Relaxed structures: Fm-3m Pt(100) on I-42m Cu2CdGeSe4(001)

4 cells of Pt(100) on 1 of Cu2CdGeSe4(001), with [01-1] along [100]; the film is strained by +3.4% and +3.4% in the plane and −5.8% along its normal. The learned potential PET-MAD placed the film on the substrate, for up to three pairs of terminations. DFT then relaxed up to 6 Å on each side of the interface, with the rest of the substrate held and the rest of the film rigid, and the same atoms of each slab alone.

The interface (Cd4Cu8Ge4Pt24Se16), relaxed in r2SCAN+rVV10:
56
Lattice="5.754 0 0 0 5.754 0 0 0 44.8" pbc="T T F"
Cu 2.879 0.012 6.838
Se 4.601 1.435 6.894
Se 1.166 4.33 6.891
Cd 2.874 2.876 8.346
Ge 5.753 5.752 8.419
Se 1.338 1.329 9.907
Se 4.413 4.424 9.907
Cu 2.877 0 11.157
Cu 0 2.877 11.157
Se 4.204 1.55 12.42
Se 1.55 4.204 12.42
Cd 0 0 13.916
Ge 2.877 2.877 13.916
Se 1.55 1.55 15.412
Se 4.204 4.204 15.412
Cu 2.877 0 16.675
Cu 0 2.877 16.675
Se 4.427 1.327 17.939
Se 1.327 4.427 17.939
Ge 0 0 19.435
Cd 2.877 2.877 19.435
Se 1.327 1.327 20.931
Se 4.427 4.427 20.931
Cu 2.91 0.05 22.18
Cu 5.731 2.867 22.18
Se 1.63 4.147 23.36
Se 4.282 1.503 23.483
Cd 0.045 5.494 24.911
Ge 2.934 2.867 24.967
Se 1.308 1.659 26.298
Se 3.771 4.694 26.391
Cu 5.671 3.334 27.186
Pt 1.526 1.81 28.703
Pt 4.323 1.819 28.845
Pt 1.456 4.722 28.827
Pt 4.317 4.786 28.758
Pt 0.035 3.265 30.644
Pt 0.023 0.39 30.656
Pt 2.893 0.397 30.678
Pt 2.888 3.264 30.657
Pt 1.46 1.824 32.528
Pt 4.349 1.837 32.488
Pt 1.455 4.699 32.492
Pt 4.338 4.704 32.522
Pt 0.025 0.39 34.338
Pt 2.902 0.39 34.338
Pt 0.025 3.267 34.338
Pt 2.902 3.267 34.338
Pt 1.466 1.828 36.19
Pt 4.343 1.828 36.19
Pt 1.466 4.705 36.19
Pt 4.343 4.705 36.19
Pt 0.03 0.392 37.993
Pt 2.907 0.392 37.993
Pt 0.03 3.269 37.993
Pt 2.907 3.269 37.993

The strained slab of Fm-3m Pt(100) alone (Pt24), relaxed in r2SCAN+rVV10:
24
Lattice="5.754 0 0 0 5.754 0 0 0 22.4" pbc="T T F"
Pt 1.508 1.836 6.636
Pt 4.383 1.835 6.636
Pt 1.508 4.712 6.636
Pt 4.383 4.712 6.636
Pt 0.068 0.397 8.447
Pt 2.945 0.397 8.449
Pt 0.068 3.273 8.448
Pt 2.945 3.273 8.449
Pt 1.505 1.835 10.285
Pt 4.383 1.835 10.285
Pt 1.505 4.712 10.285
Pt 4.383 4.712 10.285
Pt 0.066 0.396 12.126
Pt 2.943 0.396 12.126
Pt 0.066 3.273 12.126
Pt 2.943 3.273 12.126
Pt 1.508 1.835 13.978
Pt 4.385 1.835 13.978
Pt 1.508 4.712 13.978
Pt 4.385 4.712 13.978
Pt 0.071 0.398 15.781
Pt 2.948 0.398 15.781
Pt 0.071 3.275 15.781
Pt 2.948 3.275 15.781
